Relaxed structures from a DFT study of the aqueous equilibrium C3H6O3 ⇌ C3H5O3⁻ + H⁺; ligand, in any protonation state: L-lactate

They can include metastable forms and fragments. Learned potentials proposed many of the starting structures.

A dissolved species (3 C, 6 H and 3 O atoms, singlet), relaxed in B3LYP-D4 in a continuum of water:
12
pbc="F F F"
O 0.508 0.117 1.416
C 0.42 -0.16 0.021
C -0.541 -1.322 -0.212
C -0.056 1.089 -0.731
O -0.114 1.154 -1.944
O -0.423 2.112 0.032
H 1.415 -0.407 -0.384
H -1.535 -1.086 0.199
H -0.64 -1.526 -1.287
H -0.151 -2.222 0.285
H 1.41 0.4 1.635
H -0.293 1.851 0.971

A dissolved species (3 C, 6 H and 3 O atoms, singlet), relaxed in B3LYP-D4 in a continuum of water:
12
pbc="F F F"
O -1.492 -0.108 0.405
C -0.315 0.081 -0.376
C 0.467 1.328 0.012
C 0.552 -1.184 -0.331
O 0.018 -2.22 0.307
O 1.643 -1.266 -0.862
H -0.648 0.159 -1.426
H 0.799 1.264 1.061
H -0.172 2.215 -0.11
H 1.35 1.441 -0.631
H -1.342 0.232 1.303
H -0.86 -1.943 0.65

A dissolved species (3 C, 6 H and 3 O atoms, singlet), relaxed in B3LYP-D4 in a continuum of water:
12
pbc="F F F"
O -0.841 -1.568 -0.309
C -0.044 -0.404 -0.394
C -0.945 0.779 -0.741
C 0.708 -0.161 0.914
O 0.543 -0.799 1.935
O 1.585 0.838 0.809
H 0.728 -0.517 -1.178
H -0.353 1.699 -0.849
H -1.455 0.577 -1.694
H -1.701 0.931 0.045
H -0.27 -2.345 -0.201
H 2.044 0.97 1.661

A dissolved species (3 C, 6 H and 3 O atoms, singlet), relaxed in B3LYP-D4 in a continuum of water:
12
pbc="F F F"
O -1.096 0.886 -0.984
C -0.614 0.161 0.133
C -0.467 -1.335 -0.156
C 0.702 0.713 0.681
O 1.11 0.449 1.798
O 1.37 1.477 -0.178
H -1.353 0.309 0.936
H 0.269 -1.5 -0.959
H -0.137 -1.875 0.743
H -1.44 -1.739 -0.474
H -0.554 0.682 -1.762
H 2.21 1.771 0.223

A dissolved species with 12 outer waters (3 C, 30 H and 15 O atoms, singlet), relaxed in B3LYP-D4 in a continuum of water:
48
pbc="F F F"
O 2.046 -1.136 1.408
C 1.94 -2.125 0.409
C 1.923 -3.503 1.07
C 0.698 -1.971 -0.473
O 0.657 -2.501 -1.579
O -0.342 -1.297 -0.031
H 2.795 -2.062 -0.285
H 1.059 -3.594 1.747
H 1.868 -4.297 0.312
H 2.846 -3.635 1.653
H 2.146 -0.235 0.993
H -0.302 -0.844 0.883
O -2.028 2.163 -0.623
H -1.661 1.679 -1.402
H -2.554 1.499 -0.11
O -0.908 0.927 -2.828
H -1.19 -0.015 -2.993
H -1.135 1.411 -3.636
O -1.542 -1.689 -3.135
H -2.264 -1.809 -2.486
H -0.757 -2.042 -2.656
O -0.78 0.01 2.145
H -0.269 -0.322 2.919
H -0.459 0.926 1.968
O -3.578 4.293 -1.429
H -3.048 3.506 -1.151
H -4.422 3.925 -1.729
O -3.339 0.34 0.982
H -2.553 0.162 1.541
H -3.402 -0.457 0.412
O -3.026 -1.888 -0.711
H -2.092 -1.857 -0.417
H -3.358 -2.751 -0.42
O 2.243 1.257 0.245
H 1.454 1.76 0.559
H 2.091 1.102 -0.723
O -0.034 2.464 1.17
H -0.756 2.463 0.485
H -0.065 3.329 1.604
O 0.949 -1.204 3.896
H 1.477 -0.649 4.49
H 1.463 -1.246 3.054
O 1.806 0.752 -2.391
H 2.244 1.395 -2.968
H 0.84 0.848 -2.585
O 4.585 2.62 0.742
H 3.747 2.125 0.572
H 4.985 2.172 1.502

A dissolved species with 12 outer waters (3 C, 30 H and 15 O atoms, singlet), relaxed in B3LYP-D4 in a continuum of water:
48
pbc="F F F"
O 1.707 -1.48 1.407
C 1.377 -2.495 0.482
C 0.637 -3.618 1.204
C 0.524 -1.965 -0.677
O 0.698 -2.369 -1.822
O -0.422 -1.088 -0.417
H 2.29 -2.896 0.011
H -0.285 -3.238 1.669
H 0.375 -4.422 0.501
H 1.286 -4.033 1.989
H 2.255 -0.769 0.965
H -0.559 -0.795 0.555
O -2.647 -0.455 -4.12
H -3.205 -1.198 -3.844
H -2.492 0.067 -3.298
O 0.114 -0.977 -4.181
H -0.866 -0.899 -4.24
H 0.268 -1.485 -3.354
O 0.558 -1.085 3.822
H 1.099 -1.279 3.018
H 1.069 -0.432 4.324
O -1.089 2.331 0.48
H -1.424 1.951 -0.365
H -0.958 1.536 1.047
O -3.739 0.136 2.272
H -3.792 1.094 2.028
H -4.292 -0.323 1.621
O -1.737 0.976 -1.889
H -1.344 0.184 -1.468
H -0.994 1.334 -2.427
O -3.606 2.795 1.561
H -2.689 2.758 1.195
H -3.552 3.39 2.324
O 1.465 2.326 -0.807
H 0.626 2.386 -0.3
H 1.188 2.059 -1.711
O -1.062 -0.089 1.848
H -2.036 -0.117 2.032
H -0.592 -0.371 2.669
O 3.124 0.39 0.186
H 2.52 1.093 -0.162
H 3.719 0.842 0.825
O 4.823 1.571 2.06
H 4.414 2.33 2.505
H 5.627 1.933 1.656
O 0.558 1.568 -3.347
H 0.496 0.651 -3.727
H 0.566 2.174 -4.102

A dissolved species with 12 outer waters (3 C, 30 H and 15 O atoms, singlet), relaxed in B3LYP-D4 in a continuum of water:
48
pbc="F F F"
O 0.47 -2.154 0.991
C -0.11 -2.29 -0.288
C -1.321 -3.217 -0.193
C -0.545 -0.947 -0.88
O -0.587 -0.783 -2.1
O -0.909 0.023 -0.083
H 0.621 -2.705 -1
H -2.066 -2.804 0.504
H -1.788 -3.348 -1.179
H -0.994 -4.201 0.176
H 1.356 -1.699 0.937
H -0.891 -0.141 0.919
O -3.839 -0.179 2.667
H -4.275 0.231 3.429
H -3.765 -1.14 2.896
O 2.387 4.206 -2.436
H 1.908 3.808 -1.672
H 3.324 4.024 -2.266
O 1.883 -0.106 -3.448
H 1.683 0.774 -3.84
H 1.028 -0.423 -3.101
O 2.85 -0.971 0.876
H 2.84 -0.253 0.182
H 3.044 -0.515 1.709
O -0.626 -2.438 3.415
H -0.033 -2.881 4.039
H -0.186 -2.481 2.528
O 1.309 2.492 -4.284
H 1.771 3.154 -3.709
H 1.322 2.854 -5.182
O -3.347 -2.806 3.277
H -3.542 -3.418 2.551
H -2.361 -2.771 3.327
O -0.891 2.002 -2.622
H -0.862 1.029 -2.501
H -0.218 2.183 -3.315
O -1.147 0.146 2.482
H -0.843 -0.622 3.01
H -2.135 0.137 2.578
O 0.031 2.62 2.014
H 0.765 2.764 2.63
H -0.339 1.74 2.258
O 2.827 0.91 -1.031
H 2.131 1.586 -0.848
H 2.552 0.507 -1.888
O 0.861 2.817 -0.619
H 0.132 2.527 -1.218
H 0.526 2.755 0.307

A dissolved species (3 C, 5 H and 3 O atoms, charge -1, singlet), relaxed in B3LYP-D4 in a continuum of water:
11
pbc="F F F"
O 1.256 -0.788 -0.727
C 0.229 0.152 -0.409
C -1.134 -0.534 -0.37
C 0.57 0.854 0.926
O 1.623 0.465 1.506
O -0.21 1.753 1.33
H 0.217 0.939 -1.186
H -1.326 -1.041 -1.329
H -1.934 0.203 -0.204
H -1.17 -1.284 0.437
H 1.878 -0.72 0.027

A dissolved species with 12 outer waters (3 C, 29 H and 15 O atoms, charge -1, singlet), relaxed in B3LYP-D4 in a continuum of water:
47
pbc="F F F"
O 0.348 0.087 -1.878
C -0.594 1.023 -1.387
C -1.617 1.319 -2.481
C -1.304 0.525 -0.114
O -1.285 -0.701 0.175
O -1.895 1.407 0.577
H -0.08 1.959 -1.109
H -1.11 1.727 -3.368
H -2.355 2.054 -2.131
H -2.146 0.397 -2.772
H 1.103 0.002 -1.233
O 0.68 3.247 2.678
H 0.114 3.549 1.929
H 0.049 3.149 3.429
O 0.797 -3.387 -3.337
H 0.376 -3.241 -2.459
H 0.746 -2.509 -3.783
O -0.706 -1.042 2.848
H -1.374 -0.426 3.212
H -0.937 -1.047 1.89
O -1.228 2.851 4.674
H -0.868 2.357 5.426
H -1.768 2.192 4.17
O 0.633 -0.825 -4.402
H 1.478 -0.507 -4.755
H 0.55 -0.403 -3.51
O 2.473 -2.898 -0.023
H 1.511 -2.998 -0.208
H 2.901 -3.185 -0.861
O -2.59 1.041 3.145
H -3.547 0.92 3.228
H -2.407 1.154 2.171
O -1.035 3.968 0.591
H -1.755 4.514 0.941
H -1.417 3.054 0.515
O -0.21 -2.971 -0.764
H -0.592 -2.09 -0.507
H -0.804 -3.635 -0.385
O 2.367 -0.136 -0.128
H 2.055 0.159 0.764
H 2.473 -1.116 -0.051
O 3.4 -3.629 -2.56
H 3.664 -4.558 -2.645
H 2.471 -3.591 -2.911
O 1.51 0.624 2.369
H 0.733 0.061 2.593
H 1.192 1.556 2.441

A dissolved species with 12 outer waters (3 C, 29 H and 15 O atoms, charge -1, singlet), relaxed in B3LYP-D4 in a continuum of water:
47
pbc="F F F"
O -0.171 -1.73 -2.32
C -1.16 -0.723 -2.18
C -2.497 -1.392 -1.873
C -0.826 0.297 -1.076
O -0.135 -0.074 -0.082
O -1.304 1.456 -1.21
H -1.242 -0.154 -3.122
H -2.753 -2.098 -2.678
H -3.297 -0.642 -1.799
H -2.44 -1.945 -0.922
H 0.716 -1.319 -2.489
O -1.653 -0.476 2.324
H -1.208 -0.316 1.467
H -1.182 -1.262 2.687
O -0.068 -2.605 3.174
H -0.506 -3.47 3.169
H 0.434 -2.568 2.319
O 3.879 1.194 0.877
H 2.944 1.498 1.013
H 4.258 1.825 0.247
O 2.252 -0.586 -2.682
H 2.755 -0.945 -3.428
H 2.772 -0.832 -1.87
O 3.52 -1.257 -0.38
H 3.672 -0.399 0.084
H 2.759 -1.67 0.089
O 1.267 1.83 1.292
H 0.771 1.111 0.823
H 0.911 2.641 0.861
O 1.19 -2.286 0.765
H 0.669 -1.526 0.403
H 0.902 -3.045 0.206
O 0.054 -4.091 -1.01
H 0.64 -4.647 -1.545
H -0.09 -3.273 -1.55
O -0.38 1.674 3.543
H -0.905 0.907 3.211
H 0.291 1.796 2.832
O -1.957 3.918 3.364
H -2.3 4.08 4.255
H -1.403 3.102 3.454
O -2.877 2.252 -3.303
H -2.31 1.943 -2.553
H -3.33 3.036 -2.959
O -0.222 3.702 -0.094
H 0.2 4.165 -0.833
H -0.643 2.903 -0.502

A dissolved species with 12 outer waters (3 C, 29 H and 15 O atoms, charge -1, singlet), relaxed in B3LYP-D4 in a continuum of water:
47
pbc="F F F"
O -1.356 -2.061 -0.97
C -1.803 -0.757 -0.6
C -3.324 -0.7 -0.657
C -1.229 -0.373 0.771
O -0.375 -1.15 1.275
O -1.62 0.713 1.286
H -1.383 -0.019 -1.311
H -3.666 -1.016 -1.654
H -3.679 0.324 -0.481
H -3.768 -1.367 0.099
H -0.604 -2.275 -0.385
O -1.031 -2.269 -3.67
H -1.192 -3.189 -3.93
H -1.159 -2.253 -2.69
O 1.829 0.648 -2.068
H 1.994 0.138 -1.243
H 1.698 -0.045 -2.756
O -4.173 1.184 2.302
H -3.991 1.586 3.164
H -3.286 1.001 1.925
O -0.001 2.202 2.973
H 0.751 2.389 2.363
H -0.627 1.689 2.41
O 0.74 2.99 -1.177
H 0.994 2.138 -1.606
H -0.218 2.915 -0.96
O 3.454 -0.368 2.544
H 3.829 0.521 2.636
H 2.574 -0.328 3.005
O 2.084 2.517 1.16
H 1.606 2.715 0.313
H 2.386 1.6 1.062
O 1.64 -1.539 -3.782
H 0.696 -1.823 -3.793
H 2.06 -2.101 -3.09
O 2.194 -0.96 0.172
H 1.292 -1.072 0.539
H 2.752 -0.726 0.953
O 0.933 -0.362 3.597
H 0.447 -0.714 2.813
H 0.669 0.587 3.588
O 2.843 -2.893 -1.655
H 2.625 -2.258 -0.928
H 2.418 -3.726 -1.399
O -1.946 2.824 -0.441
H -1.914 2.067 0.193
H -2.166 3.595 0.103
